Relaxed point defects in Pt2Al (Pnma)

Each is one defect in a periodic cell, named by the atoms that it adds and removes. Nearby atoms may have rearranged, and its site needn't be the most stable one. Unless it was free, the lattice is the bulk crystal's, which may come from another functional.

One interstitial B atom (Al16BPt32), relaxed in r2SCAN with the lattice free:
49
Lattice="5.4875 -0.0001 8.0685 5.3945 0 -8.0046 -5.441 8.142 -0.0319" pbc="T T T"
Pt 5.671 1.054 -6.304
Pt 2.938 5.1 -5.694
Al 1.507 3.077 -5.042
Al 1.659 7.144 -4.841
Pt -0.892 7.15 -4.6
Pt 4.55 3.077 -4.549
Pt 0.796 5.126 -3.478
Pt 6.27 1.031 -3.416
Al 3.718 0.998 -3.225
Al 3.718 5.156 -3.225
Pt 2.397 3.077 -2.578
Pt 2.39 7.126 -2.316
Pt -3.051 7.17 -2.348
Pt -0.338 7.153 -1.697
Pt -0.23 3.077 -1.613
Pt 5.207 3.077 -1.611
Al 0.945 0.996 -0.829
Al 6.474 0.985 -0.812
B 3.317 3.077 -0.782
Al 0.945 5.158 -0.829
Al 6.474 5.169 -0.812
Pt -1.88 5.108 -0.556
Pt 3.539 1.001 -0.532
Pt 9.002 1.045 -0.492
Pt 3.539 5.153 -0.532
Pt 7.243 3.077 0.506
Pt -3.568 7.167 0.548
Pt 1.801 3.077 0.614
Pt 1.873 7.129 0.58
Al -1.026 7.105 0.847
Al -1.094 3.077 0.864
Al 4.415 7.191 0.879
Al 4.48 3.077 1.124
Pt 5.716 1.001 1.697
Pt 0.276 5.1 1.7
Pt 5.716 5.153 1.697
Pt 2.993 1.05 2.397
Pt 8.425 1.054 2.374
Pt 2.993 5.104 2.397
Al 1.706 7.152 3.196
Al 1.709 3.077 3.261
Pt -0.845 7.146 3.437
Pt 4.543 3.077 3.623
Pt 6.283 1.028 4.59
Pt 0.875 5.123 4.589
Al 3.749 1 4.905
Al 3.749 5.154 4.905
Pt 2.521 3.077 5.708
Pt -0.292 7.143 6.339
